Relaxed structures from a DFT study of the aqueous cleavage of the Al-O bond of Al(OH)2(H2O)-OAl(OH)2(H2O) (a cluster model of Al2O3) by H3PO4; 3 further explicit waters

They can include metastable forms and fragments. Learned potentials proposed many of the starting structures.

The reactants' complex (2 Al, 17 H, 14 O and 1 P atoms, singlet), relaxed in B3LYP-D4 in a continuum of water:
34
pbc="F F F"
O 1.267 0.124 1.556
Al -0.03 -1.049 2.045
O 0.307 -1.949 3.483
O -1.492 -0.091 2.238
O -0.05 -2.056 0.557
Al 0.833 -1.863 -1.126
O 2.291 -1.232 -0.318
O 0.421 -3.51 -1.556
O -0.302 -0.497 -1.657
O 0.596 2.385 0.598
P -0.623 3.187 1.039
O -1.186 2.54 2.386
O -1.779 2.99 -0.054
O -0.439 4.65 1.25
O 1.768 -1.611 -2.916
O 0.925 1.751 -1.986
O -2.362 0.367 -0.254
H 1.834 -0.311 0.814
H 0.997 -2.625 3.465
H -2.145 -0.382 2.891
H -1.293 1.542 2.356
H 3.03 -0.902 -0.846
H 0.721 -3.868 -2.401
H 0.151 0.385 -1.885
H -1.108 -0.259 -1.113
H 0.983 1.051 1.209
H -2.193 0.131 0.697
H -0.539 -2.892 0.607
H 1.273 -1.87 -3.712
H 2.139 -0.733 -3.109
H 0.478 2.408 -2.54
H 0.818 2.076 -1.05
H -3.261 0.072 -0.465
H -2.031 2.038 -0.205

The products' complex (2 Al, 17 H, 14 O and 1 P atoms, singlet), relaxed in B3LYP-D4 in a continuum of water:
34
pbc="F F F"
O 1.167 -1.276 1.648
Al 2.38 0.021 1.859
O 3.417 -0.079 0.424
O 3.375 -0.158 3.283
O 1.456 1.542 1.853
Al -0.865 1.561 -0.903
O -0.82 3.165 -1.525
O -2.346 0.634 -1.378
O -0.824 1.495 0.895
O 0.445 -1.195 -3.232
P 0.925 -0.749 -1.893
O 0.532 0.707 -1.533
O 0.323 -1.691 -0.778
O 2.487 -0.822 -1.802
O -3.195 -1.232 0.176
O -2.106 -0.431 -3.712
O -1.409 -0.738 2.156
H 1.432 -2.148 1.975
H 4.095 0.601 0.308
H 2.965 -0.034 4.15
H -2.322 0.248 -2.326
H -1.491 3.805 -1.252
H -2.694 -0.111 -0.765
H -1.211 0.7 1.37
H 0.151 1.582 1.324
H 2.89 -0.506 -0.893
H -1.625 -0.708 3.1
H 0.655 -1.522 0.17
H -2.566 -1.198 0.938
H -3.061 -2.1 -0.235
H -1.158 -0.723 -3.638
H -2.126 0.213 -4.437
H -0.453 -1.011 2.083
H 1.575 2.158 2.589

An intermediate (2 Al, 17 H, 14 O and 1 P atoms, singlet), relaxed in B3LYP-D4 in a continuum of water:
34
pbc="F F F"
O 0.883 -1.64 1.89
Al 2.117 -0.357 1.852
O 3.282 -0.896 0.635
O 2.784 0.13 3.383
O 1.171 1.068 1.284
Al 0.102 1.507 -0.231
O 0.656 3.171 -0.101
O -0.994 1.989 -1.807
O -1.444 0.97 0.624
O 0.144 -1.582 -2.937
P 0.729 -1.294 -1.596
O 0.802 0.193 -1.218
O -0.13 -2.034 -0.491
O 2.204 -1.843 -1.504
O -3.393 -0.064 -0.802
O -2.03 -0.03 -3.186
O -1.403 -0.529 2.756
H 1.145 -2.498 2.254
H 4.037 -0.323 0.444
H 3.466 -0.42 3.79
H -1.404 1.27 -2.371
H 0.326 3.803 -0.753
H -1.663 2.684 -1.701
H -1.409 0.443 1.486
H -2.207 0.596 0.08
H 2.703 -1.49 -0.678
H -1.235 -0.048 3.581
H 0.22 -1.916 0.454
H -3.586 -0.964 -0.497
H -3.013 -0.169 -1.705
H -2.351 0.09 -4.092
H -1.262 -0.662 -3.225
H -0.56 -1.016 2.557
H 1.311 1.86 1.825

An intermediate (2 Al, 17 H, 14 O and 1 P atoms, singlet), relaxed in B3LYP-D4 in a continuum of water:
34
pbc="F F F"
O 0.745 -1.58 1.47
Al 1.946 -0.427 0.608
O 2.794 -1.56 -0.445
O 2.783 0.421 1.893
O 1.078 0.67 -0.37
Al -0.573 0.961 -0.735
O -0.718 2.409 0.578
O -1.235 1.954 -2.032
O -1.775 -0.063 0.289
O -1.291 -2.923 -2.945
P -0.502 -2.223 -1.899
O -0.698 -0.607 -2.081
O -0.845 -2.443 -0.438
O 1.037 -2.487 -2.158
O -0.994 -0.075 2.845
O 0.758 1.986 2.761
O -1.164 0.615 -4.299
H 0.122 -1.129 2.104
H 3.3 -2.283 -0.05
H 3.267 -0.08 2.564
H -1.318 2.902 -1.864
H -1.587 2.755 0.836
H 1.593 1.49 2.536
H -1.653 -1.035 0.09
H -1.649 0.016 1.276
H 1.71 -2.141 -1.478
H -1.297 1.335 -3.624
H 0.156 -2.035 0.79
H -1.476 -0.296 3.656
H -0.168 2.318 1.409
H 0.999 2.693 3.377
H -0.863 -0.293 -3.036
H -2.043 0.43 -4.664
H -0.439 0.721 3.036

An intermediate (2 Al, 17 H, 14 O and 1 P atoms, singlet), relaxed in B3LYP-D4 in a continuum of water:
34
pbc="F F F"
O -1.131 -1.243 -1.044
Al -1.164 -1.58 0.785
O -1.625 -3.256 0.861
O -2.291 -0.438 1.535
O 0.431 -1.155 1.319
Al 1.114 0.477 1.41
O 2.271 1.01 2.623
O 0.295 1.753 0.314
O -0.344 1.025 2.727
O 3.829 -1.176 -1.586
P 2.403 -1.036 -0.902
O 2.23 -2.328 -0.01
O 2.397 0.174 0.032
O 1.386 -0.98 -2.01
O -2.149 0.9 -2.196
O 0.485 1.537 -2.347
O -2.313 2.003 0.36
H -0.215 -1.197 -1.448
H -1.665 -3.683 1.727
H -3.134 -0.759 1.883
H 0.48 1.729 -0.666
H 3.198 0.934 2.364
H -0.699 1.93 0.395
H -0.128 0.821 3.65
H -1.184 0.537 2.519
H 4.581 -1.189 -0.969
H 1.484 -2.061 0.66
H 0.896 0.635 -2.38
H -1.64 -0.477 -1.451
H -2.668 0.818 -3.01
H 1.026 2.113 -2.907
H -1.261 1.245 -2.459
H -2.451 1.788 -0.586
H -2.445 1.13 0.81
